Relaxed point defects in YF3 (Pnma)

Each is one defect in a periodic cell, named by the atoms that it adds and removes. Nearby atoms may have rearranged, and its site needn't be the most stable one. Unless it was free, the lattice is the bulk crystal's, which may come from another functional.

Ca in place of one Y atom (CaF72Y23, atomic moments summing to 0.9 μB), relaxed in HSE06:
96
Lattice="6.3779 -6.8623 4.3746 -6.3779 -6.8623 -4.3746 6.3779 0 -8.7491" pbc="T T T"
F 2.172 -6.406 -11.443
Y 2.324 -8.561 -10.699
F 1.029 -7.307 -9.288
F 2.983 -5.135 -9.241
Y 5.49 -8.586 -8.979
Y 5.514 -1.747 -9.037
Y 0.831 -5.147 -8.499
F 3.324 -8.553 -8.345
F 5.308 -10.705 -8.227
F -1.044 -6.434 -8.17
F 5.296 -6.422 -8.216
F 5.282 -3.876 -8.245
F 8.269 -10.491 -7.378
F 2.156 -10.715 -7.101
F 2.145 -6.418 -7.107
F 8.511 -6.392 -7.094
F 2.146 -3.857 -7.125
F 8.505 -3.847 -7.129
F 6.509 -1.738 -6.978
F 0.153 -8.588 -6.936
F 6.499 -8.501 -6.948
Y 4.063 -12.006 -6.832
Y 4.022 -5.141 -6.821
Y 2.353 -8.58 -6.293
Y 8.718 -8.468 -6.278
Y 2.356 -1.7 -6.301
F 6.227 -5.134 -6.18
F 6.163 -12.028 -6.087
F -0.134 -5.155 -6.135
F 4.241 -9.842 -6.009
F -2.123 -7.313 -6.004
F 4.224 -7.289 -6.008
F 4.232 -2.991 -6.023
F 4.225 -0.437 -5.988
F 7.444 -9.864 -4.994
F 1.07 -9.857 -4.881
F 1.078 -7.318 -4.887
F 7.421 -7.271 -4.895
F 1.067 -2.988 -4.922
F 7.423 -2.987 -4.916
F 3.049 -5.145 -4.773
F 9.393 -5.144 -4.808
F 3.045 -11.993 -4.741
F -3.177 -5.151 -4.696
Y -0.823 -8.596 -4.635
Y 5.548 -8.576 -4.646
Y 5.532 -1.706 -4.629
Y 0.852 -12.001 -4.07
Y 0.867 -5.142 -4.114
Y 7.229 -5.122 -4.099
F -3.028 -8.585 -3.983
F 3.365 -8.572 -3.953
F 9.689 -8.57 -4.011
F 3.34 -1.718 -3.959
F -1.063 -10.711 -3.875
F 5.358 -10.705 -3.802
F -0.974 -6.483 -3.806
F 11.608 -6.512 -3.842
F 5.34 -6.41 -3.842
F -0.996 -3.869 -3.818
F 5.336 -3.856 -3.837
F 2.148 -13.281 -2.673
F 2.156 -10.707 -2.654
F 2.16 -6.423 -2.712
F 8.531 -6.412 -2.723
F 2.16 -3.874 -2.734
F 6.556 -8.562 -2.603
F 0.13 -1.736 -2.587
F 0.196 -8.71 -2.461
Y -2.327 -5.204 -2.513
Y 4.043 -12.007 -2.412
Y 4.058 -5.135 -2.441
F -0.168 -11.981 -1.895
Y 2.418 -8.535 -1.92
Y 2.355 -1.736 -1.912
F -0.16 -5.179 -1.781
F 6.255 -5.129 -1.786
F -2.171 -9.844 -1.655
F -2.12 -7.318 -1.659
F 4.284 -7.283 -1.671
F -2.29 -3.038 -1.725
F 4.249 -2.997 -1.652
F 4.27 -9.839 -1.627
F 1.021 -3.063 -0.572
F 1.04 -7.335 -0.515
F 7.444 -7.291 -0.52
F 1.04 -0.579 -0.534
F 3.034 -5.159 -0.405
F 1.235 -9.926 -0.35
Y 5.562 -8.568 -0.255
Ca 0.779 -12.208 0.179
Y 0.821 -5.153 0.265
F 3.356 -8.51 0.378
F 5.331 -6.418 0.502
Y 4.036 -5.116 1.903
F 4.253 -7.299 2.685
